Relaxed crystal structures

Ga2SnTe (I-42d), relaxed in r2SCAN+rVV10:
{"group": "I-42d", "cell": {"a": 6.16, "c": 12.425}, "sites": [["Ga", "8d", 0.2319, 0.25, 0.125], ["Sn", "4a", 0, 0, 0], ["Te", "4b", 0, 0, 0.5]]}

Ga2PbTe (I-42d), relaxed in r2SCAN+rVV10:
{"group": "I-42d", "cell": {"a": 6.268, "c": 12.573}, "sites": [["Ga", "8d", 0.2404, 0.25, 0.125], ["Pb", "4a", 0, 0, 0], ["Te", "4b", 0, 0, 0.5]]}

GaSb (F-43m), relaxed in r2SCAN+rVV10:
{"group": "F-43m", "cell": {"a": 6.104}, "sites": [["Ga", "4a", 0, 0, 0], ["Sb", "4c", 0.25, 0.25, 0.25]]}
